Relaxed structures: Pt(111) on LaAlO3(11−20) (rhombohedral perovskite structure)

The metal film is strained to fit the substrate, and the learned potential PET-MAD placed it. DFT then relaxed the substrate's upper half and the film's two nearest planes, with the rest of the film rigid.

The strained film alone (48 Pt atoms), relaxed in r2SCAN+rVV10:
48
Lattice="-0.0136 5.3435 0 -15.1275 0 0 0 0 29.9001" pbc="T T F"
Pt -14.409 0.662 17.602
Pt -9.367 0.672 17.615
Pt -4.311 0.669 17.607
Pt -11.888 2.001 17.593
Pt -6.826 2.011 17.596
Pt -1.794 2.002 17.612
Pt -14.394 3.334 17.602
Pt -9.359 3.341 17.61
Pt -4.326 3.34 17.602
Pt -11.879 4.67 17.603
Pt -6.851 4.68 17.611
Pt -1.795 4.671 17.615
Pt -12.851 0.664 19.853
Pt -7.806 0.662 19.864
Pt -2.765 0.664 19.864
Pt -10.336 2.001 19.864
Pt -5.293 2 19.857
Pt -0.246 2.001 19.865
Pt -12.856 3.335 19.857
Pt -7.815 3.333 19.866
Pt -2.774 3.336 19.864
Pt -10.34 4.672 19.866
Pt -5.295 4.671 19.864
Pt -0.247 4.672 19.866
Pt -11.267 0.662 22.08
Pt -6.225 0.662 22.08
Pt -1.182 0.662 22.08
Pt -13.792 1.998 22.08
Pt -8.75 1.998 22.08
Pt -3.707 1.998 22.08
Pt -11.274 3.334 22.08
Pt -6.232 3.334 22.08
Pt -1.189 3.334 22.08
Pt -13.799 4.67 22.08
Pt -8.756 4.67 22.08
Pt -3.714 4.67 22.08
Pt -14.629 0.662 24.346
Pt -9.587 0.662 24.346
Pt -4.544 0.662 24.346
Pt -12.111 1.998 24.346
Pt -7.069 1.998 24.346
Pt -2.026 1.998 24.346
Pt -14.636 3.334 24.346
Pt -9.593 3.334 24.346
Pt -4.551 3.334 24.346
Pt -12.118 4.67 24.346
Pt -7.076 4.67 24.346
Pt -2.033 4.67 24.346

The substrate's slab alone (16 Al, 16 La and 48 O atoms), relaxed in r2SCAN+rVV10:
80
Lattice="-0.0136 5.3435 0 -15.1275 0 0 0 0 29.9001" pbc="T T F"
O -11.37 1.671 5.5
O -3.806 1.671 5.5
O -15.117 3.668 5.5
O -7.553 3.668 5.5
La -9.462 2.67 6.418
La -1.898 2.67 6.418
O -9.469 5.341 6.412
O -1.905 5.341 6.412
La -13.243 2.669 6.457
La -5.68 2.669 6.457
O -13.251 5.342 6.539
O -5.687 5.342 6.539
Al -11.328 0.216 6.594
Al -3.764 0.216 6.594
Al -7.596 5.124 6.594
Al -0.032 5.124 6.594
O -7.62 1.429 7.616
O -0.057 1.429 7.616
O -11.304 3.911 7.615
O -3.74 3.911 7.615
O -11.282 1.197 8.091
O -3.719 1.197 8.091
O -7.641 4.144 8.091
O -0.078 4.144 8.091
O -13.244 2.671 9.063
O -5.68 2.671 9.063
Al -15.122 2.665 9.187
Al -11.365 2.677 9.187
Al -7.558 2.665 9.187
Al -3.802 2.677 9.187
La -13.25 5.342 9.209
La -9.468 5.342 9.22
La -5.687 5.342 9.209
La -1.904 5.342 9.22
O -9.462 2.671 9.293
O -1.898 2.671 9.293
O -15.025 1.261 10.464
O -7.461 1.261 10.464
O -11.462 4.082 10.464
O -3.898 4.082 10.464
O -11.455 1.411 10.614
O -3.891 1.411 10.614
O -15.032 3.933 10.614
O -7.468 3.933 10.614
O -9.469 5.343 11.786
O -1.905 5.343 11.786
Al -11.359 0.005 11.891
Al -3.795 0.005 11.891
La -13.243 2.671 11.869
La -9.462 2.671 11.858
La -5.68 2.671 11.869
La -1.899 2.671 11.858
Al -15.129 5.337 11.891
Al -7.565 5.337 11.891
O -13.237 0 12.015
O -5.673 0 12.015
O -7.634 1.473 12.986
O -0.071 1.473 12.986
O -11.29 3.869 12.986
O -3.726 3.869 12.986
O -11.297 1.239 13.462
O -3.733 1.239 13.462
O -7.626 4.102 13.463
O -0.062 4.102 13.463
Al -7.589 2.452 14.483
Al -0.025 2.452 14.483
O -13.244 2.67 14.538
O -5.68 2.67 14.538
Al -11.335 2.888 14.483
Al -3.771 2.888 14.483
La -13.251 5.342 14.621
La -5.687 5.342 14.621
O -9.462 2.671 14.664
O -1.898 2.671 14.664
La -9.469 5.341 14.659
La -1.905 5.341 14.659
O -15.111 0.997 15.577
O -7.547 0.997 15.577
O -11.377 4.343 15.577
O -3.814 4.343 15.577

The strained film alone (48 Pt atoms), relaxed in r2SCAN+rVV10:
48
Lattice="-0.0136 5.3435 0 -15.1275 0 0 0 0 29.9001" pbc="T T F"
Pt -14.499 0.341 17.811
Pt -9.456 0.341 17.811
Pt -4.414 0.341 17.811
Pt -11.981 1.676 17.811
Pt -6.939 1.676 17.811
Pt -1.896 1.676 17.811
Pt -14.506 3.012 17.811
Pt -9.463 3.012 17.811
Pt -4.421 3.012 17.811
Pt -11.988 4.348 17.811
Pt -6.945 4.348 17.811
Pt -1.903 4.348 17.811
Pt -12.913 0.338 20.064
Pt -7.871 0.338 20.064
Pt -2.828 0.338 20.064
Pt -10.395 1.674 20.064
Pt -5.353 1.674 20.064
Pt -0.31 1.674 20.064
Pt -12.92 3.01 20.064
Pt -7.878 3.01 20.064
Pt -2.835 3.01 20.064
Pt -10.402 4.346 20.064
Pt -5.36 4.346 20.064
Pt -0.317 4.346 20.064
Pt -11.287 0.338 22.281
Pt -6.245 0.338 22.281
Pt -1.202 0.338 22.281
Pt -13.812 1.674 22.281
Pt -8.77 1.674 22.281
Pt -3.727 1.674 22.281
Pt -11.294 3.01 22.281
Pt -6.252 3.01 22.281
Pt -1.209 3.01 22.281
Pt -13.819 4.346 22.281
Pt -8.776 4.346 22.281
Pt -3.734 4.346 22.281
Pt -14.649 0.338 24.547
Pt -9.607 0.338 24.547
Pt -4.564 0.338 24.547
Pt -12.131 1.674 24.547
Pt -7.089 1.674 24.547
Pt -2.046 1.674 24.547
Pt -14.656 3.01 24.547
Pt -9.613 3.01 24.547
Pt -4.571 3.01 24.547
Pt -12.138 4.346 24.547
Pt -7.095 4.346 24.547
Pt -2.053 4.346 24.547
